Relaxed structures from a DFT study of a Si vacancy near the interface of SiO2 on Si(110)

They can include metastable forms and reference structures, such as a clean host or a free molecule. Learned potentials proposed many of the starting structures, and made any amorphous part.

A periodic cell (H6O73Si151, charge -4), relaxed in r2SCAN:
230
Lattice="10.8886 0 0 0 11.5491 0 -0.1241 0.8352 31.0585" pbc="T T T"
Si 1.541 4.099 0.567
Si 1.522 0.322 0.657
Si 7.959 2.172 0.66
Si 2.893 6.045 0.725
Si 7.996 6.093 0.665
Si 1.463 7.899 0.719
Si 2.928 2.206 0.813
Si 2.752 9.874 0.753
Si 8.093 9.935 0.848
Si 6.654 0.224 0.865
Si 6.71 4.148 0.903
Si 6.714 8.041 0.885
Si 0.042 0.307 2.531
Si 9.526 2.208 2.466
Si 0.06 4.121 2.463
Si 9.541 6.042 2.478
Si 0.021 7.958 2.589
Si 4.099 6.034 2.741
Si 4.03 9.89 2.732
Si 9.569 9.916 2.657
Si 5.384 0.258 2.798
Si 4.083 2.217 2.832
Si 5.413 7.991 2.802
Si 5.448 4.122 2.854
Si 8.216 2.203 4.498
Si 1.316 4.13 4.513
Si 8.22 6.034 4.498
Si 1.329 0.294 4.551
Si 6.848 0.275 4.622
Si 2.693 6.04 4.615
Si 1.335 7.966 4.577
Si 6.861 7.966 4.634
Si 2.669 9.905 4.617
Si 8.209 9.901 4.601
Si 2.682 2.218 4.681
Si 6.857 4.121 4.703
Si 0.007 0.283 6.499
Si 5.45 0.292 6.528
Si 9.53 2.199 6.466
Si 0.001 4.13 6.476
Si 4.095 6.03 6.536
Si 9.525 6.055 6.471
Si 0.009 7.965 6.519
Si 5.452 7.966 6.528
Si 4.091 9.903 6.508
Si 9.546 9.898 6.533
Si 4.097 2.235 6.576
Si 5.512 4.135 6.666
Si 1.409 0.31 8.414
Si 8.142 2.245 8.384
Si 1.394 4.13 8.406
Si 8.139 6.013 8.389
Si 1.402 7.943 8.433
Si 2.721 9.899 8.428
Si 8.136 9.898 8.421
Si 6.801 0.298 8.454
Si 2.795 2.23 8.538
Si 2.805 6.026 8.513
Si 6.794 7.957 8.461
Si 6.753 4.131 8.703
Si -0.021 0.288 10.3
Si 9.486 2.197 10.317
Si -0.04 4.134 10.282
Si 9.482 6.066 10.321
Si -0.018 7.965 10.322
Si 4.088 9.905 10.345
Si 9.524 9.901 10.323
Si 5.39 0.316 10.351
Si 4.254 2.393 10.424
Si 4.265 5.866 10.409
Si 5.392 7.945 10.368
Si 6.045 4.128 11.187
Si 7.924 2.405 12.088
Si 7.917 5.836 12.083
Si 2.705 2.193 12.195
Si 1.347 4.131 12.192
Si 2.724 6.053 12.191
Si 6.823 7.939 12.242
Si 1.341 7.962 12.248
Si 8.125 9.896 12.224
Si 1.334 11.83 12.225
Si 6.826 11.857 12.209
Si 2.686 9.899 12.254
Si 5.469 4.106 13.819
Si 9.416 2.217 13.95
Si 9.39 6.029 13.963
Si 4.075 2.231 14.1
Si 10.803 4.121 14.065
Si 4.092 6.014 14.105
Si 10.799 7.935 14.135
Si 5.397 7.968 14.149
Si 9.489 9.891 14.135
Si 5.4 11.842 14.1
Si 10.806 11.851 14.113
Si 4.045 9.902 14.191
Si 8.176 2.224 15.941
Si 1.424 4.102 15.895
Si 6.708 4.092 15.873
Si 8.041 6.025 15.902
Si 2.744 2.159 16.017
Si 2.69 6.062 15.981
Si 8.049 9.903 16.014
Si 6.764 11.862 16.019
Si 1.264 7.957 16.094
Si 6.684 7.974 16.14
Si 2.635 9.894 16.122
Si 1.285 11.85 16.053
Si 9.467 5.926 17.729
Si 9.601 2.332 17.846
Si 0.149 4.189 17.791
Si 4.102 2.197 17.95
Si 5.457 4.108 17.877
Si 4.009 5.962 17.905
Si 10.642 7.956 17.942
Si 9.386 9.963 17.912
Si 5.428 11.8 17.954
Si 10.809 11.824 17.98
Si 5.252 7.931 18.096
Si 3.958 9.975 18.103
O 8.593 2.75 19.11
O 8.591 5.512 19.095
H 3.251 2.23 19.184
O 6.35 4.129 19.303
O 0.955 4.34 19.262
O 3.129 5.875 19.317
O 8.509 10.086 19.334
O 6.37 11.697 19.331
O 0.809 11.63 19.382
O 3.094 10.285 19.516
Si 7.928 4.134 19.625
O 6.048 7.659 19.568
Si 1.881 5.32 20.153
Si 0.254 7.914 20.211
Si 7.397 10.836 20.212
Si 1.721 10.659 20.295
O 1.045 6.578 20.74
O 1.007 9.27 20.721
H 9.838 7.909 20.912
Si 6.082 8.178 21.076
O 6.651 9.692 21.103
O 8.212 4.126 21.215
O 8.055 11.87 21.287
O 2.424 4.499 21.449
O 1.914 11.439 21.713
O 4.608 8.224 21.783
O 6.938 7.197 22.085
O 4.901 3.971 22.333
O 3.055 2.087 22.371
Si 3.302 3.682 22.488
Si 8.683 4.586 22.657
Si 7.662 0.819 22.762
O 6.564 1.998 22.772
O 9.158 6.142 22.77
Si 2.038 0.953 22.908
O 9.918 3.7 23.192
Si 8.078 7.257 23.245
Si 6.046 3.411 23.343
O 0.663 1.667 23.405
Si 4.439 8.33 23.381
O 8.401 8.852 23.42
O 8.981 1.269 23.564
O 7.334 4.369 23.562
O 6.984 11.156 23.566
O 3.195 9.267 23.773
Si 10.169 2.285 23.937
O 2.902 4.048 24.035
O 4.11 6.856 23.997
O 5.805 8.912 24.048
Si 7.218 9.7 24.174
O 2.637 11.764 24.233
H 0.399 9.144 24.561
O 0.779 10.019 24.66
O 5.318 3.276 24.798
O 7.828 6.843 24.821
Si 2.377 10.254 24.759
Si 3.868 3.788 25.317
O 10.105 2.548 25.547
Si 3.59 6.691 25.526
O 1.987 6.96 25.618
O 7.619 9.909 25.729
O 10.281 7.169 25.918
O 9.074 4.891 26.128
O 3.97 5.22 26.082
Si 8.8 6.485 26.072
O 3.256 2.662 26.284
O 2.889 10.037 26.289
H 6.707 12.237 26.276
O 4.348 7.83 26.371
Si 9.467 3.442 26.741
Si 0.801 7.037 26.719
Si 6.805 10.865 26.773
O 5.341 10.246 26.948
Si 4.083 9.269 27.071
O 8.138 2.801 27.418
O 8.119 7.051 27.419
O 1.389 1.297 27.584
Si 2.667 2.27 27.73
O 0.879 5.748 27.657
O 1.034 8.297 27.684
O 10.5 3.579 27.983
O 7.521 10.844 28.216
O 9.893 12.013 28.366
O 2.199 3.634 28.47
O 9.722 9.413 28.52
O 3.77 1.485 28.617
Si 0.814 4.457 28.614
O 3.875 8.904 28.632
O 7.382 4.959 28.676
Si 7.457 3.362 28.79
Si 7.413 6.557 28.791
Si 0.571 12.114 28.774
O 5.932 2.851 28.854
O 5.899 7.14 28.851
Si 0.398 9.17 28.878
O 1.149 10.605 28.909
Si 8.96 10.792 28.91
Si 4.819 2.06 29.717
Si 4.773 8.001 29.656
O 8.312 2.93 30.099
O 8.295 6.986 30.083
O 0.718 1.327 30.187
O 0.592 4.863 30.154
O 0.532 8.497 30.327
O 3.77 7.011 30.445
O 8.856 10.881 30.504
O 5.56 0.901 30.556
O 5.56 9.002 30.638
H 3.54 10.71 30.643
O 4 3.033 30.705
H 5.628 5.037 30.823

A periodic cell (H6O73Si151, charge -4), relaxed in r2SCAN:
230
Lattice="10.8886 0 0 0 11.5491 0 -0.1241 0.8352 31.0585" pbc="T T T"
Si 1.527 4.096 0.566
Si 1.51 0.317 0.657
Si 7.963 2.159 0.65
Si 2.879 6.043 0.717
Si 7.975 6.078 0.661
Si 1.45 7.896 0.708
Si 2.916 2.203 0.804
Si 2.738 9.869 0.756
Si 8.077 9.927 0.843
Si 6.644 0.221 0.866
Si 6.695 4.124 0.882
Si 6.698 8.031 0.888
Si 0.021 0.305 2.529
Si 9.503 2.203 2.461
Si 0.038 4.111 2.464
Si 9.526 6.036 2.478
Si 0.004 7.956 2.58
Si 4.08 6.034 2.734
Si 4.008 9.886 2.742
Si 9.551 9.911 2.653
Si 5.369 0.253 2.801
Si 4.066 2.209 2.821
Si 5.425 4.117 2.821
Si 5.395 7.989 2.807
Si 8.22 2.191 4.516
Si 1.285 4.121 4.525
Si 8.2 6.035 4.503
Si 1.295 0.286 4.558
Si 6.832 0.279 4.628
Si 6.851 4.107 4.649
Si 2.663 6.037 4.602
Si 1.307 7.964 4.573
Si 6.843 7.967 4.636
Si 2.647 9.901 4.632
Si 8.194 9.902 4.598
Si 2.651 2.205 4.659
Si 5.452 0.28 6.55
Si 10.859 0.289 6.515
Si 4.068 2.2 6.544
Si 9.472 2.193 6.532
Si 10.854 4.107 6.488
Si 4.071 6.035 6.509
Si 9.505 6.04 6.48
Si 5.436 7.968 6.533
Si 10.86 7.966 6.515
Si 4.07 9.903 6.528
Si 9.516 9.901 6.539
Si 5.457 4.115 6.557
Si 1.329 4.114 8.433
Si 2.708 6.034 8.435
Si 8.136 6.033 8.415
Si 1.358 7.972 8.432
Si 1.332 0.28 8.455
Si 6.798 0.304 8.487
Si 2.711 2.198 8.464
Si 6.799 4.089 8.489
Si 6.789 7.971 8.461
Si 2.711 9.909 8.46
Si 8.139 9.909 8.455
Si 8.215 2.198 8.552
Si 10.797 0.36 10.349
Si 10.797 4.032 10.324
Si 4.102 6.014 10.346
Si 9.515 6.022 10.336
Si -0.037 7.969 10.344
Si 4.106 2.193 10.365
Si 5.422 7.97 10.387
Si 4.099 9.923 10.376
Si 9.52 9.92 10.368
Si 5.496 0.281 10.458
Si 5.497 4.105 10.458
Si 9.294 2.201 10.717
Si 2.682 2.193 12.243
Si 1.319 4.125 12.217
Si 2.703 6.036 12.237
Si 8.077 5.962 12.213
Si 8.085 9.983 12.244
Si 1.315 11.815 12.246
Si 7.032 0.578 12.259
Si 7.041 3.803 12.251
Si 1.353 7.972 12.263
Si 6.841 7.983 12.278
Si 2.698 9.907 12.28
Si 9.277 2.185 13.632
Si 5.483 4.09 14.043
Si 5.487 11.816 14.049
Si 4.113 2.171 14.113
Si 10.78 4.006 14.09
Si 4.123 6.031 14.118
Si 9.513 6.021 14.081
Si 9.51 9.914 14.128
Si 10.777 11.918 14.126
Si -0.044 7.968 14.174
Si 5.417 7.986 14.178
Si 4.074 9.923 14.208
Si 8.274 2.19 15.821
Si 1.438 4.091 15.896
Si 2.766 2.156 16.029
Si 6.804 4.056 15.996
Si 2.715 6.044 15.993
Si 8.076 6.031 15.954
Si 8.079 9.911 16.016
Si 1.302 11.848 16.046
Si 6.798 11.875 16.01
Si 1.316 7.96 16.118
Si 2.669 9.902 16.137
Si 6.717 7.981 16.159
Si 9.62 2.322 17.801
Si 0.175 4.175 17.802
Si 9.503 5.923 17.772
Si 5.478 4.096 17.947
Si 4.037 5.962 17.919
Si 9.419 9.966 17.91
Si 4.125 2.176 17.968
Si 10.676 7.958 17.954
Si -0.048 11.828 17.983
Si 5.469 11.792 17.953
Si 5.279 7.931 18.105
Si 3.987 9.974 18.118
O 8.575 2.741 19.042
O 8.621 5.502 19.133
H 3.256 2.193 19.19
O 0.976 4.321 19.28
O 3.132 5.887 19.315
O 8.55 10.084 19.34
O 6.402 11.688 19.338
O 6.368 4.136 19.371
O 0.826 11.618 19.397
O 3.115 10.276 19.534
Si 7.96 4.112 19.637
O 6.093 7.653 19.566
Si 1.896 5.316 20.159
Si 0.277 7.911 20.222
Si 7.433 10.829 20.214
Si 1.74 10.65 20.307
O 1.056 6.57 20.753
O 1.028 9.264 20.759
H 9.857 7.911 20.917
Si 6.122 8.169 21.073
O 6.689 9.684 21.107
O 8.296 4.054 21.217
O 8.088 11.863 21.294
O 2.455 4.506 21.455
O 1.916 11.426 21.735
O 4.647 8.208 21.779
O 6.977 7.185 22.078
O 4.927 3.956 22.337
O 3.068 2.087 22.363
Si 3.326 3.68 22.49
Si 8.721 4.562 22.659
Si 7.688 0.804 22.769
O 6.58 1.974 22.784
O 9.185 6.12 22.765
Si 2.063 0.953 22.916
O 9.956 3.695 23.226
Si 8.11 7.238 23.243
Si 6.07 3.393 23.346
O 0.685 1.647 23.432
Si 4.476 8.316 23.376
O 8.443 8.833 23.425
O 7.36 4.35 23.547
O 9.006 1.259 23.571
O 7.022 11.134 23.571
O 3.254 9.284 23.757
H 0.437 9.579 23.904
Si 10.192 2.274 23.959
O 2.927 4.037 24.039
O 4.123 6.85 23.995
O 5.847 8.883 24.047
Si 7.255 9.677 24.178
O 2.671 11.757 24.232
O 0.837 9.864 24.728
O 5.342 3.263 24.804
O 7.834 6.822 24.811
Si 2.415 10.241 24.752
Si 3.892 3.779 25.322
Si 3.599 6.679 25.522
O 10.116 2.525 25.569
O 1.998 6.925 25.615
O 7.641 9.89 25.737
O 10.273 7.136 25.921
O 9.053 4.866 26.123
O 4.002 5.213 26.08
Si 8.797 6.464 26.07
O 3.267 2.66 26.291
O 2.895 10.043 26.29
H 6.723 12.218 26.265
O 4.347 7.826 26.368
Si 9.461 3.429 26.747
Si 0.801 7.04 26.698
Si 6.816 10.848 26.768
O 5.349 10.233 26.937
Si 4.086 9.264 27.067
O 8.129 2.782 27.413
O 8.105 7.032 27.413
O 1.376 1.302 27.581
Si 2.658 2.271 27.729
O 0.877 5.76 27.663
O 1.04 8.3 27.666
O 10.487 3.586 27.992
O 7.515 10.834 28.22
O 9.884 12.007 28.37
O 2.188 3.635 28.467
O 9.72 9.407 28.513
O 3.748 1.476 28.623
Si 0.806 4.467 28.61
O 3.875 8.904 28.629
O 7.372 4.944 28.68
O 5.912 2.841 28.838
Si 7.441 3.346 28.779
Si 7.402 6.543 28.786
Si 0.564 12.111 28.771
O 5.89 7.129 28.853
Si 0.399 9.165 28.859
O 1.146 10.603 28.902
Si 8.956 10.781 28.91
Si 4.805 2.055 29.712
Si 4.763 7.992 29.652
O 8.292 2.9 30.083
O 8.281 6.976 30.083
O 0.707 1.319 30.188
O 0.584 4.864 30.154
O 0.53 8.493 30.313
O 3.753 7.005 30.436
O 8.849 10.861 30.506
O 5.548 0.902 30.558
O 5.543 8.99 30.644
O 3.989 3.034 30.699
H 3.538 10.706 30.655
H 5.624 5.019 30.794

A periodic cell (H6O73Si151, charge -4), relaxed in r2SCAN:
230
Lattice="10.8886 0 0 0 11.5491 0 -0.1241 0.8352 31.0585" pbc="T T T"
Si 1.524 4.101 0.568
Si 1.503 0.323 0.656
Si 7.938 2.172 0.662
Si 2.875 6.048 0.72
Si 7.974 6.09 0.665
Si 1.442 7.9 0.714
Si 2.73 9.874 0.749
Si 2.911 2.207 0.806
Si 8.072 9.934 0.844
Si 6.632 0.222 0.862
Si 6.682 4.145 0.894
Si 6.694 8.04 0.885
Si 0.017 0.305 2.529
Si 9.503 2.208 2.468
Si 0.035 4.121 2.465
Si 9.517 6.042 2.481
Si -0.002 7.958 2.585
Si 4.074 6.037 2.737
Si 4.004 9.887 2.731
Si 9.545 9.913 2.654
Si 5.355 0.257 2.792
Si 4.057 2.217 2.825
Si 5.421 4.123 2.846
Si 5.391 7.991 2.801
Si 1.302 0.29 4.549
Si 8.187 2.208 4.498
Si 1.291 4.128 4.515
Si 8.19 6.032 4.503
Si 6.82 0.279 4.615
Si 2.667 6.041 4.612
Si 1.304 7.962 4.573
Si 6.831 7.965 4.635
Si 2.643 9.9 4.617
Si 8.179 9.901 4.592
Si 2.654 2.212 4.671
Si 6.821 4.122 4.695
Si 5.423 0.292 6.523
Si 10.854 0.286 6.494
Si 9.481 2.202 6.479
Si 10.851 4.125 6.467
Si 4.07 6.012 6.527
Si 9.478 6.044 6.486
Si 5.423 7.954 6.534
Si 10.85 7.959 6.51
Si 4.068 9.898 6.507
Si 9.51 9.899 6.525
Si 4.07 2.235 6.56
Si 5.497 4.124 6.67
Si 1.381 0.304 8.396
Si 6.779 0.306 8.449
Si 8.048 2.305 8.382
Si 1.381 4.123 8.375
Si 8.044 5.942 8.388
Si 1.379 7.937 8.407
Si 2.702 9.894 8.435
Si 8.102 9.895 8.417
Si 2.772 2.213 8.524
Si 2.775 6.03 8.503
Si 6.776 7.939 8.464
Si 6.541 4.124 8.833
Si -0.032 0.285 10.292
Si 5.333 0.374 10.319
Si 9.478 2.203 10.263
Si 4.311 2.551 10.324
Si -0.036 4.127 10.269
Si 4.323 5.689 10.307
Si 9.474 6.046 10.27
Si 5.337 7.869 10.34
Si -0.026 7.956 10.308
Si 4.112 9.897 10.336
Si 9.518 9.893 10.303
Si 6.517 4.129 11.786
Si 2.751 2.209 12.106
Si 8.048 2.298 12.145
Si 2.77 6.032 12.097
Si 1.369 4.129 12.172
Si 8.053 5.944 12.158
Si 1.369 7.939 12.222
Si 6.787 7.949 12.214
Si 2.691 9.895 12.228
Si 8.124 9.892 12.204
Si 1.362 11.845 12.202
Si 6.791 11.839 12.175
Si 9.489 2.199 14.017
Si 5.473 4.109 13.969
Si 9.473 6.047 14.044
Si 4.078 2.211 14.053
Si -0.034 4.119 14.07
Si 4.09 6.034 14.059
Si -0.034 7.958 14.136
Si 5.409 7.973 14.15
Si 9.499 9.888 14.122
Si -0.034 11.827 14.108
Si 5.415 11.834 14.095
Si 4.049 9.901 14.175
Si 1.456 4.1 15.906
Si 8.069 6.036 15.939
Si 2.781 2.162 16.002
Si 8.204 2.206 15.972
Si 6.759 4.088 15.961
Si 2.725 6.057 15.967
Si 8.073 9.899 16.012
Si 6.779 11.853 16.017
Si 1.305 7.962 16.097
Si 6.699 7.978 16.143
Si 2.672 9.896 16.13
Si 1.323 11.849 16.053
Si 0.171 4.184 17.799
Si 9.494 5.929 17.758
Si 9.626 2.326 17.869
Si 5.479 4.105 17.934
Si 4.032 5.964 17.907
Si 10.677 7.958 17.948
Si 9.414 9.963 17.908
Si 4.125 2.189 17.953
Si -0.048 11.823 17.983
Si 5.453 11.795 17.958
Si 5.275 7.931 18.102
Si 3.984 9.974 18.115
O 8.613 2.749 19.127
O 8.62 5.509 19.123
H 3.246 2.209 19.167
O 0.973 4.332 19.272
O 3.124 5.895 19.3
O 8.542 10.09 19.334
O 6.403 11.698 19.329
O 6.372 4.132 19.358
O 0.837 11.618 19.383
O 3.124 10.285 19.53
O 6.071 7.655 19.572
Si 7.956 4.132 19.657
Si 1.895 5.324 20.155
Si 0.276 7.917 20.221
Si 7.426 10.835 20.213
Si 1.748 10.656 20.306
O 1.052 6.573 20.75
O 1.038 9.267 20.734
H 9.856 7.92 20.912
Si 6.101 8.178 21.079
O 6.676 9.69 21.098
O 8.253 4.114 21.24
O 8.077 11.871 21.291
O 2.457 4.508 21.442
O 1.929 11.446 21.718
O 4.626 8.228 21.781
O 6.955 7.196 22.088
O 4.923 3.973 22.34
O 3.068 2.094 22.371
Si 3.322 3.687 22.49
Si 8.706 4.587 22.684
Si 7.679 0.82 22.766
O 6.578 1.997 22.778
O 9.172 6.145 22.787
Si 2.053 0.961 22.914
O 9.944 3.71 23.224
Si 8.087 7.258 23.256
O 0.679 1.671 23.417
Si 6.061 3.408 23.355
Si 4.447 8.333 23.379
O 8.412 8.852 23.431
O 8.998 1.274 23.565
O 7.351 4.364 23.578
O 7 11.156 23.566
O 3.205 9.273 23.767
Si 10.185 2.286 23.955
O 2.914 4.055 24.033
O 4.11 6.86 23.993
O 5.814 8.914 24.046
Si 7.226 9.701 24.181
O 2.655 11.769 24.235
H 0.394 9.16 24.582
O 0.784 10.035 24.635
O 5.323 3.272 24.806
O 7.822 6.841 24.827
Si 2.383 10.258 24.753
Si 3.872 3.79 25.321
Si 3.591 6.694 25.523
O 10.107 2.538 25.564
O 1.987 6.961 25.619
O 7.617 9.913 25.737
O 10.278 7.163 25.914
O 9.07 4.886 26.128
O 3.976 5.224 26.08
Si 8.796 6.48 26.077
O 3.245 2.669 26.283
O 2.88 10.031 26.285
H 6.703 12.241 26.272
O 4.35 7.835 26.364
Si 9.458 3.439 26.749
Si 0.798 7.035 26.717
Si 6.797 10.871 26.775
O 5.331 10.253 26.939
Si 4.079 9.27 27.068
O 8.127 2.798 27.419
O 8.116 7.049 27.422
O 1.374 1.301 27.58
Si 2.653 2.272 27.727
O 0.874 5.746 27.654
O 1.021 8.299 27.679
O 10.486 3.581 27.993
O 7.505 10.85 28.221
O 9.877 12.016 28.364
O 2.187 3.634 28.471
O 9.707 9.417 28.51
O 3.756 1.483 28.608
Si 0.803 4.46 28.617
O 3.866 8.904 28.625
O 7.37 4.958 28.67
O 5.915 2.852 28.846
Si 7.441 3.361 28.789
Si 7.401 6.555 28.791
O 5.887 7.139 28.847
Si 0.556 12.117 28.771
Si 0.382 9.172 28.872
O 1.134 10.607 28.902
Si 8.946 10.794 28.911
Si 4.803 2.06 29.71
Si 4.758 7.998 29.652
O 8.292 2.928 30.099
O 8.281 6.984 30.084
O 0.7 1.328 30.185
O 0.577 4.87 30.153
O 0.511 8.499 30.321
O 3.748 7.01 30.434
O 5.545 0.901 30.546
O 8.845 10.876 30.504
O 5.54 8.998 30.637
H 3.521 10.711 30.639
O 3.981 3.033 30.695
H 5.613 5.033 30.802

A periodic cell (H6O73Si151, charge -3, net moment 1 μB), relaxed in r2SCAN:
230
Lattice="10.8886 0 0 0 11.5491 0 -0.1241 0.8352 31.0585" pbc="T T T"
Si 1.552 4.092 0.565
Si 1.541 0.315 0.658
Si 7.982 2.16 0.673
Si 2.906 6.039 0.725
Si 8.005 6.086 0.657
Si 1.481 7.895 0.71
Si 2.943 2.202 0.814
Si 2.769 9.868 0.76
Si 8.102 9.93 0.843
Si 6.666 0.22 0.879
Si 6.724 4.133 0.894
Si 6.723 8.035 0.884
Si 0.054 0.301 2.532
Si 9.537 2.199 2.484
Si 0.067 4.112 2.466
Si 9.559 6.039 2.48
Si 0.04 7.957 2.589
Si 4.114 6.033 2.743
Si 4.04 9.885 2.748
Si 9.582 9.909 2.653
Si 5.401 0.252 2.819
Si 4.101 2.21 2.829
Si 5.46 4.118 2.837
Si 5.428 7.989 2.809
Si 8.252 2.189 4.537
Si 1.324 4.123 4.52
Si 8.24 6.037 4.509
Si 1.332 0.286 4.554
Si 6.871 0.275 4.643
Si 2.701 6.036 4.612
Si 1.346 7.964 4.582
Si 6.879 7.968 4.637
Si 2.685 9.903 4.639
Si 8.235 9.9 4.604
Si 2.686 2.207 4.663
Si 6.891 4.111 4.664
Si 0.015 0.286 6.512
Si 4.107 2.203 6.548
Si 9.528 2.197 6.549
Si 0.011 4.114 6.485
Si 4.115 6.035 6.517
Si 9.549 6.046 6.486
Si 0.025 7.966 6.533
Si 5.476 7.969 6.533
Si 4.114 9.905 6.532
Si 9.559 9.899 6.547
Si 5.491 0.286 6.565
Si 5.498 4.113 6.572
Si 1.395 0.276 8.432
Si 1.388 4.121 8.412
Si 8.171 6.043 8.414
Si 6.838 0.304 8.509
Si 2.767 2.201 8.474
Si 6.841 4.096 8.511
Si 2.775 6.029 8.456
Si 1.418 7.972 8.456
Si 6.817 7.974 8.466
Si 2.775 9.914 8.474
Si 8.172 9.907 8.456
Si 8.246 2.201 8.562
Si -0.001 0.31 10.329
Si -0.006 4.09 10.308
Si 9.538 6.036 10.334
Si -0.002 7.974 10.349
Si 4.134 2.199 10.403
Si 4.149 6.003 10.388
Si 5.442 7.974 10.385
Si 4.146 9.941 10.411
Si 9.544 9.915 10.366
Si 5.559 0.315 10.496
Si 5.563 4.079 10.497
Si 9.501 2.199 10.611
Si 1.323 4.141 12.242
Si 2.709 6.044 12.248
Si 8.131 6.034 12.238
Si 2.676 2.2 12.257
Si 1.36 7.979 12.275
Si 6.812 7.986 12.29
Si 2.705 9.913 12.288
Si 8.141 9.919 12.27
Si 1.319 11.815 12.269
Si 7.014 0.439 12.408
Si 7.019 3.954 12.409
Si 8.824 2.193 13.238
Si 10.646 0.441 14.037
Si 10.652 3.948 14
Si 4.079 2.178 14.138
Si 5.418 4.119 14.142
Si 9.534 6.036 14.108
Si 4.084 6.062 14.147
Si 5.427 11.806 14.146
Si -0.031 7.972 14.194
Si 5.403 7.993 14.204
Si 4.034 9.908 14.23
Si 9.53 9.91 14.157
Si 8.197 2.2 15.696
Si 1.345 4.078 15.82
Si 8.046 6.034 15.947
Si 2.704 2.167 16.032
Si 2.655 6.021 16.001
Si 8.049 9.917 16.01
Si 1.211 11.88 15.97
Si 6.766 4.064 16.053
Si 1.298 7.963 16.138
Si 2.604 9.934 16.132
Si 6.769 11.883 16.063
Si 6.696 7.985 16.176
Si 9.57 2.33 17.702
Si 0.133 4.18 17.763
Si 9.464 5.927 17.762
Si 3.986 5.955 17.933
Si 10.635 7.96 17.949
Si 9.382 9.969 17.899
Si 10.792 11.835 17.941
Si 4.068 2.18 17.98
Si 5.431 4.099 17.995
Si 5.423 11.798 17.986
Si 5.226 7.935 18.101
Si 3.932 9.989 18.113
O 8.489 2.743 18.913
O 8.57 5.5 19.109
H 3.195 2.191 19.197
O 0.952 4.319 19.23
O 3.08 5.91 19.325
O 8.504 10.097 19.316
O 0.787 11.627 19.349
O 6.327 4.133 19.413
O 6.346 11.692 19.371
O 3.059 10.275 19.523
Si 7.933 4.095 19.608
O 6.037 7.664 19.558
Si 1.841 5.311 20.15
Si 0.219 7.909 20.217
Si 7.402 10.831 20.22
Si 1.68 10.658 20.287
O 0.983 6.556 20.738
O 0.966 9.27 20.731
H 9.794 7.916 20.899
Si 6.087 8.167 21.073
O 6.673 9.674 21.105
O 8.366 3.989 21.163
O 8.078 11.858 21.289
O 2.392 4.49 21.44
O 1.853 11.43 21.711
O 4.615 8.218 21.777
O 6.939 7.175 22.068
O 3.021 2.076 22.347
O 4.876 3.943 22.296
Si 3.278 3.669 22.474
Si 8.713 4.548 22.613
O 6.543 1.966 22.744
O 9.157 6.113 22.707
Si 7.66 0.805 22.76
Si 2.019 0.944 22.905
O 9.932 3.704 23.244
Si 8.088 7.221 23.222
Si 6.034 3.391 23.295
O 0.645 1.637 23.423
Si 4.455 8.317 23.377
O 8.418 8.818 23.406
O 7.322 4.357 23.455
O 8.962 1.278 23.576
O 7.003 11.129 23.559
O 3.227 9.274 23.764
Si 10.163 2.275 23.963
O 2.902 4.027 24.028
O 4.116 6.846 23.99
O 5.828 8.882 24.045
H 0.399 9.561 23.974
Si 7.24 9.671 24.166
O 2.634 11.744 24.214
O 5.331 3.272 24.764
O 7.844 6.795 24.794
O 0.825 9.85 24.785
Si 2.4 10.235 24.766
Si 3.884 3.776 25.301
Si 3.596 6.674 25.519
O 10.113 2.512 25.575
O 1.996 6.924 25.612
O 7.641 9.885 25.721
O 10.277 7.127 25.923
O 9.054 4.854 26.13
O 3.995 5.204 26.068
Si 8.801 6.452 26.061
O 3.285 2.651 26.282
O 2.914 10.052 26.296
H 6.719 12.21 26.26
O 4.345 7.818 26.37
Si 0.805 7.039 26.699
Si 9.474 3.422 26.756
Si 6.827 10.841 26.763
O 5.369 10.213 26.958
Si 4.096 9.256 27.071
O 8.153 2.774 27.443
O 8.107 7.026 27.403
O 1.407 1.296 27.59
Si 2.686 2.272 27.726
O 0.889 5.764 27.672
O 1.05 8.299 27.669
O 10.512 3.582 27.992
O 7.543 10.838 28.209
O 9.914 12.007 28.376
O 2.215 3.637 28.463
O 9.74 9.405 28.53
O 3.781 1.486 28.627
Si 0.83 4.465 28.607
O 3.885 8.891 28.635
O 7.41 4.944 28.711
Si 7.477 3.346 28.807
Si 7.425 6.544 28.787
Si 0.592 12.108 28.776
O 5.95 2.844 28.875
O 5.91 7.122 28.864
Si 0.42 9.162 28.866
O 1.17 10.599 28.917
Si 8.978 10.785 28.907
Si 4.829 2.058 29.724
Si 4.782 7.988 29.654
O 8.331 2.906 30.117
O 8.306 6.989 30.083
O 0.735 1.316 30.197
O 0.613 4.855 30.158
O 0.557 8.49 30.322
O 3.783 6.999 30.453
O 8.863 10.875 30.505
O 5.559 0.902 30.583
O 5.562 8.989 30.648
O 4.012 3.038 30.711
H 3.574 10.705 30.663
H 5.641 5.02 30.817
